Relaxed structures: R-3m RbYS2(10-14) on F-43m TiCoSb(110)

2 cells of RbYS2(10-14) on 3 of TiCoSb(110), with [1-210] along [1-10]; the film is strained by +2.0% and −2.0% in the plane and +0.4% along its normal. The learned potential PET-MAD placed the film on the substrate, for up to three pairs of terminations. DFT then relaxed up to 6 Å on each side of the interface, with the rest of the substrate held and the rest of the film rigid, and the same atoms of each slab alone.

The interface (33 Co, 14 Rb, 28 S, 33 Sb, 33 Ti and 14 Y atoms), relaxed in r2SCAN+rVV10:
155
Lattice="4.1292 0 0 0 17.5186 0 0 0 56" pbc="T T F"
Sb 4.126 2.806 7.126
Sb 4.126 8.646 7.126
Sb 4.126 14.485 7.126
Ti 4.128 5.751 7.439
Ti 4.128 11.59 7.439
Ti 4.128 17.43 7.439
Co 2.061 4.296 7.473
Co 2.061 10.136 7.473
Co 2.061 15.975 7.473
Ti 2.066 2.92 9.284
Ti 2.066 8.759 9.284
Ti 2.066 14.599 9.284
Co 4.126 1.406 9.354
Sb 2.063 5.836 9.4
Co 4.126 7.245 9.354
Sb 2.063 11.675 9.4
Co 4.126 13.085 9.354
Sb 2.063 17.515 9.4
Sb 4.128 2.91 11.391
Co 2.063 4.369 11.443
Ti 0.001 5.83 11.431
Sb 4.128 8.75 11.391
Co 2.063 10.209 11.443
Ti 0.001 11.67 11.431
Sb 4.128 14.589 11.391
Co 2.063 16.048 11.443
Ti 0.001 17.509 11.431
Sb 2.065 0 13.467
Co 0 1.46 13.467
Ti 2.065 2.92 13.467
Sb 2.065 5.84 13.467
Co 0 7.299 13.467
Ti 2.065 8.759 13.467
Sb 2.065 11.679 13.467
Co 0 13.139 13.467
Ti 2.065 14.599 13.467
Ti 0 0 15.532
Sb 0 2.92 15.532
Co 2.065 4.38 15.532
Ti 0 5.84 15.532
Sb 0 8.759 15.532
Co 2.065 10.219 15.532
Ti 0 11.679 15.532
Sb 0 14.599 15.532
Co 2.065 16.059 15.532
Sb 2.065 0 17.596
Co 0 1.46 17.596
Ti 2.065 2.92 17.596
Sb 2.065 5.84 17.596
Co 0 7.299 17.596
Ti 2.065 8.759 17.596
Sb 2.065 11.679 17.596
Co 0 13.139 17.596
Ti 2.065 14.599 17.596
Ti 0 0 19.661
Sb 0 2.92 19.661
Co 2.065 4.38 19.661
Ti 0 5.84 19.661
Sb 0 8.759 19.661
Co 2.065 10.219 19.661
Ti 0 11.679 19.661
Sb 0 14.599 19.661
Co 2.065 16.059 19.661
Sb 2.065 0 21.725
Co 0 1.46 21.725
Ti 2.065 2.92 21.725
Sb 2.065 5.84 21.725
Co 0 7.299 21.725
Ti 2.065 8.759 21.725
Sb 2.065 11.679 21.725
Co 0 13.139 21.725
Ti 2.065 14.599 21.725
Sb 0.01 2.917 23.785
Co 2.071 4.369 23.784
Ti 4.126 5.835 23.78
Sb 4.106 8.767 23.761
Co 2.045 10.222 23.786
Ti 4.117 11.675 23.796
Sb 0.009 14.595 23.802
Co 2.075 16.072 23.797
Ti 0.016 17.515 23.799
Ti 2.092 2.942 25.847
Sb 2.057 5.897 25.825
Co 4.113 7.295 25.771
Ti 2.008 8.772 25.811
Co 4.113 13.083 25.841
Sb 2.105 0.03 25.858
Co 0.036 1.487 25.903
Sb 2.04 11.663 25.873
Ti 2.083 14.575 25.879
Sb 0.036 3.093 27.804
Co 2.103 4.466 27.783
Sb 4.015 8.668 27.827
Co 2.134 16.062 27.84
Co 1.944 10.204 27.927
Ti 4.084 11.54 27.927
Ti 0.076 17.406 27.9
Sb 0.054 14.51 27.964
Ti 0.031 5.874 28.082
S 0.158 1.147 30.037
S 0.899 10.584 30.074
Y 2.151 8.219 30.325
S 0.129 6.354 30.716
Rb 2.417 13.06 30.706
Y 2.25 16.911 30.656
Rb 2.175 3.747 30.834
S 0.227 15.305 31.18
S 2.234 8.461 33.13
Rb 0.195 11.087 33.431
S 2.257 17.365 33.416
Y 0.163 6.665 33.57
Rb 0.179 2.3 33.653
Y 0.195 15.493 33.763
S 2.237 4.847 33.891
S 2.259 13.625 33.947
S 0.183 6.766 36.415
S 0.183 15.525 36.415
Rb 2.247 0.544 36.653
Y 2.246 4.925 36.65
Rb 2.247 9.303 36.653
Y 2.246 13.684 36.65
S 0.181 3.082 36.889
S 0.181 11.842 36.889
S 2.247 4.969 39.413
S 2.247 13.728 39.413
Y 0.182 3.128 39.648
Y 0.182 11.887 39.648
Rb 0.182 7.506 39.65
Rb 0.182 16.266 39.65
S 2.245 1.286 39.887
S 2.245 10.045 39.887
S 0.183 3.172 42.411
S 0.183 11.931 42.411
Y 2.246 1.331 42.646
Rb 2.247 5.71 42.648
Y 2.246 10.09 42.646
Rb 2.247 14.469 42.648
S 0.181 8.248 42.885
S 0.181 17.007 42.885
S 2.247 1.389 45.427
S 2.247 10.149 45.427
Rb 0.184 3.888 45.665
Y 0.181 8.342 45.654
Rb 0.184 12.647 45.665
Y 0.181 17.101 45.654
S 2.245 6.46 45.779
S 2.245 15.22 45.779
Y 2.244 6.377 48.41
S 0.183 8.266 48.406
Y 2.244 15.136 48.41
S 0.183 17.025 48.406
Rb 2.251 2.066 48.902
S 0.181 4.688 48.851
Rb 2.251 10.825 48.902
S 0.181 13.448 48.851

The strained slab of R-3m RbYS2(10-14) alone (14 Rb, 28 S and 14 Y atoms), relaxed in r2SCAN+rVV10:
56
Lattice="4.1292 0 0 0 17.5186 0 0 0 32" pbc="T T F"
Rb 2.234 12.97 6.75
S 0.168 1.584 6.808
Rb 2.234 4.209 6.757
S 0.168 10.343 6.806
S 0.168 6.768 7.247
Y 2.233 8.649 7.245
S 0.169 15.527 7.247
Y 2.233 17.408 7.246
S 2.233 8.574 9.872
S 2.233 17.333 9.873
Rb 0.169 2.387 10.004
Y 0.167 6.697 10.002
Rb 0.168 11.146 10.003
Y 0.169 15.455 10.002
S 2.233 4.891 10.221
S 2.233 13.65 10.221
S 0.169 6.794 12.767
S 0.169 15.553 12.767
Rb 2.233 0.572 13.004
Y 2.232 4.953 13.002
Rb 2.233 9.331 13.004
Y 2.232 13.712 13.002
S 0.167 3.11 13.241
S 0.167 11.87 13.241
S 2.233 4.997 15.765
S 2.233 13.756 15.765
Y 0.168 3.156 16
Rb 0.168 7.534 16.002
Y 0.168 11.915 16
Rb 0.168 16.294 16.002
S 2.232 1.313 16.239
S 2.232 10.073 16.239
S 0.169 3.2 18.763
S 0.169 11.959 18.763
Y 2.232 1.359 18.998
Rb 2.233 5.737 19
Y 2.232 10.118 18.998
Rb 2.233 14.497 19
S 0.167 8.276 19.237
S 0.167 17.035 19.237
S 2.233 1.417 21.779
S 2.233 10.177 21.779
Rb 0.17 3.916 22.017
Y 0.167 8.37 22.006
Rb 0.17 12.675 22.017
Y 0.167 17.129 22.006
S 2.231 6.488 22.131
S 2.231 15.248 22.131
Y 2.23 6.404 24.762
S 0.169 8.294 24.758
Y 2.23 15.164 24.762
S 0.169 17.053 24.758
S 0.168 4.716 25.203
S 0.168 13.476 25.203
Rb 2.236 2.094 25.254
Rb 2.236 10.853 25.254
